Relaxed surfaces of KSc21Te32 (P2/m)

Miller indices refer to the conventional cell with roughly a = 7.2 Å, b = 16.5 Å, c = 15.0 Å, beta = 99.4°. A slab's termination, or an adsorbate's site, needn't be the most stable one. Unless it was free, the lattice is the bulk crystal's, which may come from another functional.

A (001) slab (2 K, 42 Sc and 64 Te atoms), relaxed in r2SCAN+rVV10:
108
Lattice="14.333 0 0 0 16.5552 0 0 0 29.8038" pbc="T T F"
K 14.325 0 7.461
Te 2.443 0 9.835
Te 9.596 0 9.808
Te 5.943 2.077 9.834
Te 2.324 4.115 9.82
Te 9.495 4.126 9.816
Te 5.909 6.207 9.797
Te 13.077 6.209 9.802
Te 5.909 10.349 9.797
Te 13.077 10.346 9.802
Te 2.324 12.441 9.82
Te 9.495 12.429 9.816
Te 5.943 14.478 9.834
Te 13.092 2.1 9.862
Te 2.324 8.278 9.852
Te 9.494 8.278 9.853
Te 13.092 14.455 9.862
Sc 4.713 4.146 11.334
Sc 1.127 6.181 11.34
Sc 8.287 6.181 11.334
Sc 4.737 8.278 11.334
Sc 11.901 8.278 11.34
Sc 1.127 10.374 11.34
Sc 8.287 10.374 11.334
Sc 4.713 12.409 11.334
Sc 4.863 0 11.398
Sc 11.954 0 11.412
Sc 1.18 2.017 11.414
Sc 8.34 2.004 11.376
Sc 11.848 4.187 11.353
Sc 11.848 12.368 11.353
Sc 1.18 14.538 11.414
Sc 8.34 14.551 11.376
Te 7.16 0 13.213
Te 14.315 0 13.209
Te 3.549 2.073 13.243
Te 10.71 2.078 13.241
Te 7.119 4.163 13.224
Te 14.28 4.164 13.225
Te 3.53 6.187 13.22
Te 10.691 6.203 13.232
Te 7.084 8.278 13.22
Te 14.251 8.278 13.225
Te 3.53 10.368 13.22
Te 10.691 10.352 13.232
Te 7.119 12.392 13.224
Te 14.28 12.392 13.225
Te 3.549 14.483 13.243
Te 10.71 14.477 13.241
Sc 2.326 0 14.902
Sc 9.492 0 14.902
Sc 2.326 4.132 14.902
Sc 9.492 4.135 14.902
Sc 5.906 6.21 14.893
Sc 13.078 6.21 14.911
Sc 5.906 10.345 14.893
Sc 13.078 10.345 14.911
Sc 2.326 12.423 14.902
Sc 9.492 12.421 14.902
Te 4.669 0 16.594
Te 11.825 0 16.59
Te 1.102 2.073 16.56
Te 8.275 2.078 16.563
Te 4.704 4.164 16.579
Te 11.865 4.163 16.58
Te 1.121 6.187 16.584
Te 8.293 6.203 16.572
Te 4.733 8.278 16.579
Te 11.9 8.278 16.584
Te 1.121 10.368 16.584
Te 8.293 10.352 16.572
Te 4.704 12.392 16.579
Te 11.865 12.392 16.58
Te 1.102 14.483 16.56
Te 8.275 14.477 16.563
Sc 7.03 0 18.392
Sc 14.121 0 18.406
Sc 3.471 2.017 18.389
Sc 10.645 2.004 18.428
Sc 3.471 14.538 18.389
Sc 10.645 14.551 18.428
Sc 14.271 4.146 18.469
Sc 7.136 4.187 18.45
Sc 3.524 6.181 18.464
Sc 10.698 6.181 18.47
Sc 7.083 8.278 18.464
Sc 14.247 8.278 18.47
Sc 3.524 10.374 18.464
Sc 10.698 10.374 18.47
Sc 7.136 12.368 18.45
Sc 14.271 12.409 18.469
Te 5.893 2.1 19.941
Te 5.893 14.455 19.941
Te 2.208 0 19.969
Te 9.388 0 19.996
Te 13.041 2.077 19.97
Te 2.328 4.115 19.984
Te 9.489 4.126 19.988
Te 5.907 6.209 20.002
Te 13.075 6.207 20.007
Te 2.327 8.278 19.952
Te 9.49 8.278 19.951
Te 5.907 10.346 20.002
Te 13.075 10.349 20.007
Te 2.328 12.441 19.984
Te 9.489 12.429 19.988
Te 13.041 14.478 19.97
K 4.659 0 22.343

A (010) slab (1 K, 21 Sc and 32 Te atoms), relaxed in r2SCAN+rVV10:
54
Lattice="7.1665 0 0 -2.5154 14.2438 0 0 0 32.1152" pbc="T T F"
Te 2.194 11.735 7.406
Te 4.884 8.731 7.687
Sc -0.12 10.541 8.131
Te 6.124 2.367 9.479
Sc 3.477 10.621 9.603
Te 3.458 5.439 9.801
Sc 5.69 7.295 9.907
Te 1.093 8.669 9.887
Te -1.34 12.279 9.874
Sc 1.233 3.607 10.228
Sc 4.832 3.526 11.658
Te 2.317 12.152 11.817
Te -0.08 5.484 11.918
Te 4.619 8.859 11.907
Sc -0.046 10.667 11.866
Te 2.462 1.929 11.996
Sc 2.342 7.056 11.972
Te 5.967 2.147 13.883
Te -1.309 12.111 13.912
Te 3.592 5.452 13.989
Te 1.064 8.764 13.972
Sc 3.387 10.646 13.997
Sc 1.259 3.604 14.077
Sc 4.9 3.669 16.046
Te 2.094 12.183 16.036
K 0 0 16.058
Te 2.558 2.06 16.079
Te 0.043 5.409 16.064
Sc 2.326 7.122 16.058
Te 4.608 8.835 16.051
Sc -0.249 10.574 16.07
Sc 3.392 10.639 18.038
Sc 1.265 3.598 18.118
Te 3.587 5.48 18.143
Te 1.059 8.792 18.127
Te 5.96 2.133 18.203
Te -1.316 12.097 18.232
Sc 2.31 7.188 20.143
Te 2.189 12.314 20.119
Sc 4.697 3.577 20.249
Te 0.032 5.384 20.209
Te 4.731 8.76 20.197
Te 2.334 2.092 20.299
Sc -0.181 10.718 20.458
Sc 3.418 10.637 21.888
Te 5.991 1.965 22.241
Te 3.559 5.575 22.228
Sc -1.039 6.949 22.209
Te 1.193 8.805 22.314
Sc 1.174 3.623 22.512
Te -1.473 11.877 22.637
Sc 4.771 3.703 23.984
Te -0.233 5.513 24.428
Te 2.457 2.509 24.709

A (001) slab (1 K, 21 Sc and 32 Te atoms), relaxed in r2SCAN+rVV10 with the first 21 atoms held:
54
Lattice="7.1665 0 0 0 16.5552 0 0 0 27.8407" pbc="T T F"
Sc 1.112 6.192 11.289
Sc 4.724 8.278 11.279
Sc 1.112 10.363 11.289
Sc 1.193 2.037 11.429
Sc 4.67 4.223 11.356
Sc 4.67 12.333 11.356
Sc 1.193 14.518 11.429
Sc 4.855 0 11.485
Te 0.004 0 13.233
Te 7.117 4.197 13.218
Te 3.514 6.234 13.219
Te 7.07 8.278 13.184
Te 3.514 10.321 13.219
Te 7.117 12.359 13.218
Te 3.553 2.101 13.267
Te 3.553 14.454 13.267
Sc 2.326 0 14.902
Sc 2.326 4.166 14.902
Sc 5.909 6.232 14.902
Sc 5.909 10.324 14.902
Sc 2.326 12.39 14.902
K 0.01 0 7.572
Te 5.897 6.2 9.747
Te 5.897 10.355 9.747
Te 2.322 4.111 9.79
Te 2.313 8.278 9.786
Te 2.322 12.445 9.79
Te 2.469 0 9.861
Te 5.925 2.103 9.888
Te 5.925 14.453 9.888
Te 1.109 2.086 16.524
Te 4.7 4.176 16.547
Te 4.7 12.379 16.547
Te 1.109 14.469 16.524
Te 4.665 0 16.556
Te 1.116 6.205 16.56
Te 4.724 8.278 16.564
Te 1.116 10.35 16.56
Sc 7.004 0 18.396
Sc 3.476 1.992 18.4
Sc 3.476 14.563 18.4
Sc 7.109 4.144 18.451
Sc 3.521 6.17 18.461
Sc 7.071 8.278 18.466
Sc 3.521 10.385 18.461
Sc 7.109 12.412 18.451
Te 5.876 2.077 19.929
Te 2.321 8.278 19.93
Te 5.876 14.478 19.929
Te 2.224 0 19.959
Te 2.32 4.114 19.958
Te 5.902 6.202 19.985
Te 5.902 10.353 19.985
Te 2.32 12.442 19.958

A (111) slab (3 K, 63 Sc and 96 Te atoms), relaxed in r2SCAN+rVV10 with the first 52 atoms held:
162
Lattice="18.0398 0 0 -3.8463 16.7878 0 0 0 34.9113" pbc="T T F"
Te -1.001 8.682 14.765
Te -1.991 12.716 14.946
Te 11.842 0.977 15.313
Sc 2.344 2.945 15.282
Te 10.868 5.078 15.32
Te 9.923 9.088 15.389
Sc 0.396 11.219 15.423
Te 9.003 13.202 15.415
Te 4.699 1.445 15.971
Te 3.832 5.52 16.031
Sc 11.31 11.653 15.981
Sc 13.173 3.359 16.084
Sc 12.294 7.518 16.052
Te 2.872 9.552 16.13
Te 1.855 13.593 16.134
Te 15.587 1.986 16.574
Te 14.676 5.969 16.657
Sc 4.241 12.172 16.685
Sc 6.124 3.739 16.82
Sc 5.219 7.964 16.766
Te 13.701 9.935 16.838
Te 12.736 13.906 16.901
Sc -0.918 4.266 17.294
Te 8.516 2.315 17.384
K 0 0 17.456
Te 7.558 6.372 17.461
Sc -1.923 8.394 17.456
Te 6.635 10.416 17.451
Te 5.678 14.473 17.527
Sc 15.112 12.522 17.617
Te 1.458 2.882 18.01
Te 0.493 6.853 18.073
Sc 8.974 8.824 18.145
Sc 8.07 13.049 18.091
Sc 9.952 4.616 18.226
Te -0.482 10.819 18.255
Te -1.393 14.802 18.337
Te 12.338 3.195 18.777
Te 11.322 7.236 18.782
Sc 1.021 13.429 18.827
Sc 2.883 5.135 18.931
Sc 1.9 9.27 18.86
Te 10.362 11.268 18.881
Te 9.495 15.343 18.94
Te 5.19 3.586 19.496
Sc 13.797 5.569 19.488
Te 4.27 7.699 19.522
Te 3.326 11.71 19.592
Sc 11.85 13.843 19.63
Te 2.352 15.811 19.598
Te 16.185 4.072 19.966
Te 15.194 8.106 20.146
Te 15.297 7.693 7.697
Te 8.156 8.102 8.372
Sc -0.366 7.067 8.853
Te 1.837 5.317 9.119
Sc 10.522 7.419 9.437
Te 1.037 9.37 9.359
Te 13.888 1.583 9.695
Te 12.69 5.533 9.818
Te 11.942 9.716 9.855
Sc 3.207 7.665 10.118
Te -3.385 15.749 10.158
Sc 14.27 8.054 10.251
Te 6.837 1.986 10.417
Te 4.746 10.01 10.509
Te 5.63 5.989 10.568
Sc 16.135 0.219 10.726
Sc 14.956 3.959 10.655
Sc 7.143 8.524 10.96
Te -0.516 2.651 11.076
Te 15.574 10.385 11.292
Sc 7.865 4.355 11.381
Te 16.532 6.459 11.393
Te 7.384 15.77 11.415
K -1.207 13.46 11.497
Sc 9.017 0.545 11.559
Sc 1.879 0.789 11.754
Te 10.408 2.984 11.901
Sc 0.978 4.973 11.87
Te 8.51 10.876 11.916
Te 9.441 6.872 12.01
Sc -0.058 9.126 12.048
Te 0.417 16.275 12.081
Sc 12.743 1.041 12.493
Te 3.31 3.364 12.471
Sc 11.851 5.405 12.606
Sc 10.934 9.572 12.558
Te 2.334 7.391 12.812
Te 1.424 11.42 12.753
Sc 5.674 1.568 13.231
Sc 3.866 10.013 13.236
Te 11.343 16.467 13.244
Te 14.133 3.714 13.279
Sc 4.755 5.789 13.296
Te 13.24 7.808 13.313
Te 12.35 11.869 13.358
Sc 16.645 2.102 13.953
Te 7.069 4.184 14.028
Te 6.142 8.251 14.006
Sc 14.708 10.371 14.046
Te 5.216 12.353 14.013
Te 7.997 0.08 14.067
Te 0.971 0.565 14.379
Te 0.006 4.624 14.566
Sc 7.573 10.884 14.6
Sc 9.498 2.412 14.765
Sc 4.696 14.376 20.146
Sc 6.621 5.904 20.312
Te 14.188 12.164 20.345
Te 13.223 16.223 20.532
Te 6.196 16.708 20.844
Te 8.977 4.434 20.898
Sc -0.515 6.417 20.865
Te 8.051 8.537 20.905
Te 7.125 12.604 20.883
Sc -2.451 14.686 20.958
Te 1.844 4.919 21.553
Te 0.953 8.979 21.598
Sc 9.438 10.999 21.615
Te 0.06 13.073 21.632
Te 2.851 0.321 21.667
Sc 10.327 6.775 21.675
Sc 8.519 15.22 21.68
Te 11.859 9.397 22.099
Te 12.769 5.368 22.158
Sc 2.342 11.382 22.306
Sc 3.259 7.215 22.354
Te 10.884 13.424 22.44
Sc 1.45 15.747 22.419
Te 13.776 0.513 22.83
Sc 14.251 7.662 22.863
Te 4.752 9.916 22.901
Te 5.684 5.912 22.995
Sc 13.216 11.815 23.041
Te 3.785 13.804 23.01
Sc 12.315 15.999 23.158
K 15.4 3.327 23.415
Sc 5.176 16.243 23.353
Te 6.81 1.017 23.496
Te -2.339 10.329 23.518
Sc 6.328 12.433 23.53
Te -1.381 6.403 23.62
Te 14.709 14.137 23.835
Sc 7.051 8.264 23.951
Sc -1.942 16.569 24.185
Te 8.564 10.799 24.344
Sc -0.762 12.829 24.256
Te 9.448 6.778 24.403
Te 7.357 14.802 24.495
Sc -0.077 8.734 24.66
Te 17.579 1.039 24.753
Sc 10.986 9.123 24.793
Te 2.252 7.072 25.056
Te 1.504 11.255 25.094
Te 0.305 15.205 25.217
Sc 3.672 9.369 25.474
Te 13.157 7.418 25.552
Te 12.356 11.471 25.792
Sc 14.56 9.721 26.058
Te 6.038 8.686 26.54
Te -1.103 9.095 27.215

A (110) slab (2 K, 42 Sc and 64 Te atoms), relaxed in r2SCAN+rVV10 with the first 40 atoms held:
108
Lattice="14.4642 0 0 1.2463 17.9967 0 0 0 27.7788" pbc="T T F"
Te 12.804 1.109 11.715
Sc 4.508 7.795 11.821
Te 6.585 10.051 11.848
Te 10.347 14.488 11.846
Te 2.823 5.52 11.863
Sc 8.478 12.264 11.873
Sc 12.324 16.832 11.853
Te 6.032 2.954 12.746
Sc 7.855 5.216 12.705
Te 9.719 7.463 12.708
Sc 11.84 9.678 12.724
Te 13.557 11.933 12.719
Te 3.583 16.374 12.691
Sc 4.051 0.64 12.816
Te 9.094 0.373 13.441
Sc 11.078 2.584 13.451
Te 12.887 4.819 13.507
Te 2.815 9.352 13.488
Sc 4.508 11.632 13.457
Te 6.61 13.784 13.497
K 0 0 14.317
Sc 3.956 4.605 14.283
Te 5.991 6.775 14.323
Te 9.719 11.222 14.311
Te 13.374 15.7 14.272
Te 2.336 2.297 14.362
Sc 11.755 13.392 14.351
Te 9.101 4.212 15.138
Te 12.895 8.645 15.146
Te 2.823 13.178 15.128
Sc 11.202 6.364 15.177
Sc 4.632 15.413 15.183
Te 6.616 17.623 15.193
Sc 11.66 17.357 15.818
Te 12.128 1.623 15.943
Te 2.154 6.064 15.915
Sc 3.87 8.319 15.911
Te 5.991 10.534 15.926
Sc 7.855 12.781 15.93
Te 9.678 15.042 15.889
Te 12.787 0.602 7.228
K 1.142 2.7 7.437
Te 3.794 5.081 7.636
Te 11.02 14.194 7.741
Te 7.047 9.434 7.767
Sc 5.135 7.386 8.205
Sc 12.826 16.323 8.191
Te 4.636 16.006 8.29
Te 13.872 11.314 8.37
Te 6.536 2.281 8.633
Te 10.471 7.106 8.58
Sc 4.646 0.261 9.127
Sc 12.346 9.18 9.071
Te 13.252 4.351 9.227
Sc 11.719 2.1 9.348
Te 7.292 13.249 9.416
Te 10.808 17.838 9.435
Te 3.304 8.972 9.5
Sc 5.341 11.006 9.537
Sc 9.21 15.369 9.501
Sc 4.597 3.973 10.125
Sc 8.547 8.47 10.066
Sc 12.475 12.94 10.137
Te 6.63 6.233 10.312
Te 10.348 10.755 10.303
Te 14.205 15.256 10.314
Te 2.755 1.773 10.444
Sc 5.227 14.899 10.797
Te 3.488 12.652 10.945
Te 9.671 3.672 11.016
Sc 11.77 5.899 11.018
Sc 7.774 1.45 11.055
Te 13.652 8.074 11.221
Te 7.337 17.037 11.236
Sc 7.232 5.74 16.705
Te 9.062 8.023 16.698
Te 12.877 12.448 16.834
Sc 3.404 1.301 16.894
Te 2.905 16.97 16.939
Sc 11.197 10.142 16.952
Te 8.338 0.872 17.145
Te 5.397 3.532 17.056
Te 2.087 9.918 17.499
Te 12.302 5.185 17.627
Te 6.048 14.296 17.615
Sc 7.784 16.584 17.577
Sc 10.362 3.13 17.677
Sc 3.89 12.152 17.677
Sc 10.97 14.038 18.174
Te 12.932 16.182 18.21
Te 5.427 7.314 18.28
Sc 7.097 9.717 18.298
Sc 3.153 5.088 18.366
Te 9.092 11.776 18.354
Te 1.741 2.749 18.562
Sc 10.498 6.867 18.846
Sc 4.26 15.938 19.039
Sc 7.082 2.3 19.162
Te 8.361 4.936 19.19
Te 4.965 0.239 19.379
Sc 10.889 17.524 19.402
Te 11.841 9.094 19.486
Sc 3.46 8.802 19.626
Te 2.671 13.853 19.59
Te 9.164 15.471 19.956
Te 5.331 10.9 20.079
Te 9.707 2.01 20.547
Te 2.244 6.562 20.55

A (11-1) slab (2 K, 42 Sc and 64 Te atoms), relaxed in r2SCAN+rVV10 with the first 44 atoms held:
108
Lattice="14.9839 0 0 -2.2245 17.9021 0 0 0 29.4012" pbc="T T F"
Te 4.095 0.012 12.299
Sc 1.615 4.476 12.328
Sc 8.92 4.477 12.324
Sc 4.155 13.435 12.329
Te 6.498 8.987 12.395
Te 8.879 17.817 12.458
Sc 0.4 15.323 13.022
Te 0.572 1.94 13.136
Te 7.574 1.95 13.113
Sc 5.267 6.445 13.136
Te 2.883 10.92 13.065
Te 10.138 10.848 13.241
Sc 7.911 15.264 13.165
Te -0.752 12.855 13.811
Te 4.095 3.899 13.899
Sc 1.456 8.331 13.877
Sc 9.079 8.306 13.937
Te 6.498 12.766 13.95
Te 11.103 3.856 14.08
Sc 9.955 1.319 14.646
Te 0.408 5.796 14.579
Te 2.929 14.681 14.649
Sc 2.805 1.274 14.755
Te 7.606 5.813 14.752
Te 10.127 14.698 14.822
Te -0.568 16.639 15.321
Te 4.036 7.729 15.451
Sc 1.456 12.188 15.464
Sc 9.079 12.164 15.524
Te 6.44 16.596 15.502
Te 11.287 7.64 15.59
Sc 2.624 5.231 16.236
Te 0.397 9.646 16.161
Te 5.185 0.643 16.289
Te 12.187 0.652 16.266
Te 7.652 9.574 16.336
Sc 5.267 14.05 16.265
Sc 10.135 5.172 16.379
Te 1.656 2.678 16.943
Te 4.036 11.508 17.006
Te 8.665 2.58 17.102
Sc 6.38 7.059 17.072
Sc 1.615 16.017 17.077
Sc 8.92 16.019 17.074
Te 8.036 6.339 7.53
Te 7.269 17.011 8.341
Te 0.606 17.235 8.377
Sc 7.633 3.961 8.681
Te 6.382 1.373 9.143
Te 1.825 10.131 9.135
Te 8.793 10.165 9.161
Te 13.385 12.388 9.511
Sc -0.608 14.901 9.517
Sc 6.806 14.693 9.62
Te 9.96 3.198 9.908
Sc 2.893 16.832 9.947
Te 2.895 3.196 10
Sc 8.036 7.696 10.026
Te 5.365 12.197 9.986
Sc 0.565 7.859 10.298
Te -0.346 5.321 10.372
Sc 8.877 0.617 10.688
Te 1.883 14.154 10.662
Sc 1.817 0.722 10.821
Sc 4.012 9.792 10.837
Te 6.406 5.203 10.86
Te 9.122 14.019 10.905
K 12.875 2.634 11.31
Sc 7.963 11.414 11.446
Sc 0.315 11.562 11.361
Sc 5.211 2.624 11.518
Te 3.01 7.132 11.524
Te -1.906 16.232 11.544
Te 5.27 16.006 11.636
Te 10.182 6.955 11.671
Te -0.821 9.093 12.317
Te 11.356 11.402 17.084
Te 0.353 13.54 17.731
Te 5.265 4.489 17.766
Te 12.441 4.263 17.857
Te 7.525 13.362 17.878
Sc 5.323 17.87 17.883
Sc 10.22 8.932 18.04
Sc 2.572 9.08 17.955
K 12.644 17.86 18.091
Te 1.413 6.475 18.497
Te 4.129 15.291 18.541
Sc 10.943 1.87 18.58
Sc 6.523 10.703 18.564
Sc 3.882 1.976 18.713
Te 8.652 6.341 18.739
Te 10.881 15.173 19.03
Sc 9.97 12.635 19.103
Te 5.169 8.297 19.415
Sc 2.499 12.798 19.375
Te 7.64 17.298 19.401
Sc 7.642 3.662 19.455
Te 0.574 17.296 19.494
Sc 3.729 5.801 19.781
Sc 11.143 5.594 19.884
Te 12.134 8.107 19.89
Te 1.742 10.33 20.24
Te 6.378 1.219 20.258
Te 8.71 10.364 20.266
Sc 2.902 16.534 20.72
Te 9.929 3.26 21.024
Te 3.266 3.484 21.06
Te 2.499 14.155 21.871

A (13-1) slab (3 K, 63 Sc and 96 Te atoms), relaxed in r2SCAN+rVV10 with the first 74 atoms held:
162
Lattice="14.9839 0 0 -6.6736 26.3015 0 0 0 30.5546" pbc="T T F"
Te -0.568 15.817 12.452
Te 6.261 2.64 12.586
Sc 6.38 9.145 12.579
Te 6.44 15.693 12.59
Sc -0.61 22.289 12.574
Sc 6.695 22.292 12.571
Te 13.512 2.495 12.665
Te 7.606 11.725 13.108
Te 0.408 11.895 13.075
Sc 7.73 18.407 13.096
Sc 0.58 18.315 13.171
Te 7.902 24.827 13.191
Te 0.705 24.997 13.158
Te 1.472 7.925 13.601
Sc 8.604 1.276 13.688
Te 8.723 7.78 13.681
Sc 1.615 14.43 13.695
Sc 8.92 14.433 13.693
Te 1.87 21.029 13.676
Te 8.879 20.905 13.815
Te 2.621 3.983 14.127
Sc 2.624 10.47 14.092
Te 9.877 3.836 14.247
Sc 10.135 10.349 14.189
Te 2.961 17.027 14.214
Te 9.963 17.046 14.198
Sc 3.043 23.63 14.226
Te 3.697 0.022 14.668
Sc 3.681 6.548 14.734
Te 4.095 13.09 14.698
Sc 11.303 6.498 14.775
Te 11.103 12.929 14.791
Te 4.274 26.216 14.794
Te 5.154 9.127 15.212
Te -1.817 22.369 15.183
Sc 4.792 2.564 15.277
Sc 12.416 2.562 15.278
K -2.225 15.714 15.277
Sc 5.267 15.714 15.277
Te 5.381 22.301 15.342
Te 12.351 9.059 15.372
Te 6.261 5.212 15.761
Te -0.568 18.499 15.763
Sc -0.769 24.931 15.78
Sc 6.854 24.88 15.821
Te 13.512 5.104 15.886
Te 6.44 18.338 15.856
Te 7.332 1.291 16.308
Sc 7.492 7.798 16.328
Te 7.574 14.402 16.34
Te 14.587 1.143 16.428
Te 0.572 14.382 16.356
Sc 0.4 21.079 16.366
Sc 7.911 20.959 16.463
Te 1.656 10.523 16.74
Sc 8.604 3.851 16.867
Te 8.665 10.399 16.879
Sc 1.615 16.995 16.862
Sc 8.92 16.998 16.859
Te 1.812 23.648 16.874
Te -5.921 23.503 16.953
Te 9.83 6.431 17.396
Te 2.632 6.601 17.363
Sc 9.955 13.113 17.384
Te 2.929 19.704 17.446
Sc 2.805 13.021 17.459
Te -4.857 19.534 17.479
Te 3.697 2.632 17.889
Te 10.947 2.487 17.969
Sc 3.839 9.137 17.983
Sc 11.145 9.139 17.981
Te 4.095 15.736 17.964
Sc 4.155 22.283 17.976
Te -3.881 15.611 18.103
Te -3.142 25.335 7.167
Te -2.406 21.205 8.016
Te -0.814 17.428 8.121
Sc 4.252 1.2 8.533
Te 5.406 3.985 8.75
Sc -1.631 23.638 8.883
Te -0.439 13.413 9.054
Te 0.953 9.445 9.326
Te 6.599 13.076 9.325
Te 6.594 0.004 9.506
Sc -0.466 19.841 9.478
Sc 6.71 6.251 9.821
Te 7.619 8.93 9.841
Sc 0.606 15.822 9.855
Te 0.886 22.436 9.943
Te 9.188 5.062 10.008
Sc 7.53 2.548 10.136
Te 1.661 5.376 10.125
Sc 7.894 15.467 10.223
Te 8.469 18.111 10.293
Sc 1.409 11.959 10.44
K -3.269 17.165 10.526
Sc 8.787 11.719 10.579
Te 2.007 18.473 10.56
Te 2.681 1.352 10.823
Te 2.976 14.433 10.939
Sc 2.452 7.901 10.966
Te 10.188 14.126 11.048
Te 9.965 1.306 11.063
Sc 3.015 20.982 11.125
Sc 10.009 7.762 11.172
Sc 3.612 3.998 11.385
Te 11.141 10.287 11.434
Te 4.085 10.447 11.468
Te -2.829 23.714 11.46
Te 4.314 23.703 11.572
Sc 11.222 3.834 11.785
Te 5.502 19.893 11.846
Sc 5.193 13.085 11.887
Te 5.098 6.562 12.037
Sc -1.801 26.261 12.027
Te 12.332 6.413 12.059
Te -1.694 19.754 12.089
Sc 5.616 26.184 12.318
Sc 4.919 5.244 18.237
Sc 12.335 5.168 18.528
Te -2.755 11.675 18.466
Te 5.437 24.866 18.517
Te -1.798 25.015 18.496
Te 5.033 11.535 18.708
Sc 5.342 18.343 18.668
Sc 5.987 1.293 18.77
Te 6.221 7.726 18.983
Te -1.62 7.714 19.094
Te 6.45 20.981 19.087
Te -0.606 21.142 19.121
Sc 13.596 1.129 19.169
Sc 7.52 10.446 19.43
Sc 0.526 23.667 19.383
Te 7.244 3.821 19.491
Te 0.347 17.302 19.507
Te 7.559 16.995 19.615
Sc 8.082 23.527 19.588
Te -0.457 3.775 19.732
Te 8.528 12.955 19.994
K -1.18 14.263 20.029
Sc 1.748 19.709 19.976
Sc 9.126 19.469 20.115
Te 2.066 13.317 20.261
Sc 2.641 15.962 20.332
Sc 9.679 2.579 20.419
Te -6.11 26.052 20.43
Te 8.02 0.065 20.546
Te 9.649 8.992 20.611
Sc 9.928 15.606 20.699
Te 2.916 22.498 20.713
Sc 3.825 25.178 20.734
Te 10.614 5.123 21.048
Sc 11 11.587 21.077
Te 3.936 18.352 21.23
Te -5.402 21.984 21.229
Te -4.01 18.016 21.501
Sc 12.166 7.79 21.671
Te 11.803 1.142 21.805
Sc 12.956 3.927 22.021
Te 11.349 14.001 22.433
Te -2.043 10.224 22.539
Te -1.307 6.093 23.388

A (12-1) slab (3 K, 63 Sc and 96 Te atoms), relaxed in r2SCAN+rVV10 with the first 81 atoms held:
162
Lattice="14.9839 0 0 -4.4491 21.441 0 0 0 32.8151" pbc="T T F"
Te 1.656 2.826 13.04
Te -0.752 13.474 13.037
Sc 0.4 16.065 13.008
K 0 0 13.121
Sc 7.492 0 13.121
Sc 2.624 5.474 13.115
Te 4.036 8.093 13.098
Te 6.498 13.348 13.144
Sc 7.911 15.967 13.127
Te 1.87 18.754 13.079
Te 8.665 2.687 13.164
Sc 10.135 5.376 13.234
Te 11.287 7.967 13.206
Te 8.879 18.615 13.202
Te 0.397 9.717 14.34
Sc 3.839 1.572 14.417
Sc 11.145 1.574 14.414
Te 5.154 4.343 14.448
Sc 1.456 12.352 14.421
Te 2.929 14.974 14.375
Te -1.652 20.352 14.444
Te 5.35 20.368 14.425
Te 12.351 4.183 14.515
Sc 6.38 6.976 14.451
Te 7.652 9.596 14.487
Sc 9.079 12.31 14.472
Te 10.127 14.94 14.545
Te -0.568 16.648 15.592
Te 6.319 0.559 15.749
Te 1.472 5.945 15.663
Te 4.036 11.248 15.695
Sc 5.267 13.895 15.734
Sc 7.73 19.314 15.705
Sc 7.492 3.216 15.768
Te 8.723 5.864 15.807
Sc 2.568 8.557 15.75
Sc 10.192 8.555 15.752
Te 11.287 11.167 15.84
Te 6.44 16.553 15.753
Sc 0.58 19.239 15.797
Te 13.328 0.464 15.91
Te 2.632 2.172 16.958
Sc 3.681 4.802 17.031
Te 5.107 7.515 17.015
Te 0.408 12.929 16.987
Te 9.83 2.138 17.127
Sc 11.303 4.76 17.081
Sc 6.38 10.136 17.051
Te 7.606 12.769 17.054
Sc 1.615 15.538 17.088
Sc 8.92 15.54 17.085
Te 2.961 18.185 17.077
Te 9.963 18.201 17.058
Te 12.362 7.395 17.162
Te 1.472 9.145 18.297
Sc 2.624 11.736 18.268
Te 4.095 14.425 18.339
Te -0.568 19.938 18.3
Sc 4.849 1.145 18.375
Te 6.261 3.764 18.359
Te 8.723 9.019 18.404
Sc 10.135 11.638 18.388
K -2.225 17.112 18.381
Sc 5.267 17.112 18.381
Te 6.44 19.798 18.424
Sc 12.36 1.047 18.494
Te 13.512 3.638 18.466
Te 11.103 14.286 18.462
Te 2.621 5.388 19.6
Te 5.154 10.645 19.635
Te 7.378 0.014 19.709
Sc 8.604 2.647 19.711
Te 9.877 5.267 19.747
Sc 3.681 8.023 19.682
Sc 11.303 7.981 19.732
Te 0.572 16.023 19.705
Te 7.574 16.039 19.685
Sc 1.615 18.684 19.677
Sc 8.92 18.686 19.675
Te 12.351 10.61 19.805
Te 10.127 21.295 19.775
Te 0.036 7.166 7.237
Te 10.498 1.519 7.752
Te 1.936 12.154 7.805
K 12.919 4.242 7.879
Te 4.416 17.79 7.87
Sc 0.721 9.622 8.189
Sc 5.711 20.281 8.294
Te 1.139 3.306 8.565
Te -1.553 14.201 8.749
Te 0.622 19.136 9.035
Sc 1.663 5.912 9.222
Te 3.135 8.613 9.242
Te 5.424 13.887 9.212
Sc 4.094 11.335 9.395
Te 7.983 19.162 9.369
Sc -0.611 16.639 9.521
Sc 6.552 16.688 9.462
Te 6.749 10.051 10.079
Te -2.672 21.074 10.2
Sc 0.327 12.902 10.318
Sc 2.91 18.258 10.336
Sc 10.051 2.179 10.448
Te -0.769 10.225 10.433
Te 1.862 15.522 10.436
Sc 2.761 2.188 10.533
Te 10.788 4.815 10.536
Te 4.167 4.965 10.487
Te 8.909 15.371 10.474
Te 4.189 20.904 10.559
Sc 5.315 7.504 10.719
Sc 7.734 12.798 10.675
Te 0.374 6.487 11.693
Sc -0.629 19.927 11.689
Te 5.213 1.114 11.804
Te 12.226 1.081 11.788
Sc 1.452 9.09 11.822
Te 10.078 11.688 11.826
Te 2.866 11.827 11.838
Sc 4.14 14.457 11.788
Te 7.657 6.505 11.897
Te 5.306 17.119 11.946
Te -1.892 17.255 11.859
Sc 6.706 19.879 11.897
Sc 8.935 9.109 12.024
Te 6.213 6.956 20.802
Te 3.632 1.698 20.946
Te 8.555 12.244 20.873
Te 1.568 12.397 20.875
Sc 2.926 14.896 20.877
Sc 5.376 20.201 20.939
Sc 12.503 4.202 21.022
Sc 7.506 9.553 21.04
Sc 9.955 15.04 20.98
Te 4.091 17.587 20.976
Te 10.875 1.469 21.054
Sc 4.779 4.296 21.15
Te 13.288 6.841 21.245
Te 11.111 17.588 21.214
Sc 5.915 0.624 22.033
Sc 8.474 5.87 21.995
Sc 3.839 11.247 22.081
Te 2.452 8.711 22.198
Sc 10.892 11.279 22.238
Te 7.438 3.24 22.346
Te -2.77 13.755 22.337
Sc 13.519 0.343 22.364
Te 9.738 8.385 22.407
Te 7.503 19.256 22.408
Te 0.964 19.468 22.4
Te 4.756 13.806 22.847
Te 13.862 3.02 23.051
Sc 4.746 7.639 23.218
Sc 7.403 12.8 23.406
Te 8.305 15.459 23.439
Te 6.143 10.108 23.608
Sc 9.945 18.118 23.743
Te 4.27 5.073 23.815
Te -4.135 20.651 24.119
Sc 10.65 14.408 24.575
Te 9.629 11.745 24.847
Te 11.377 16.741 25.708
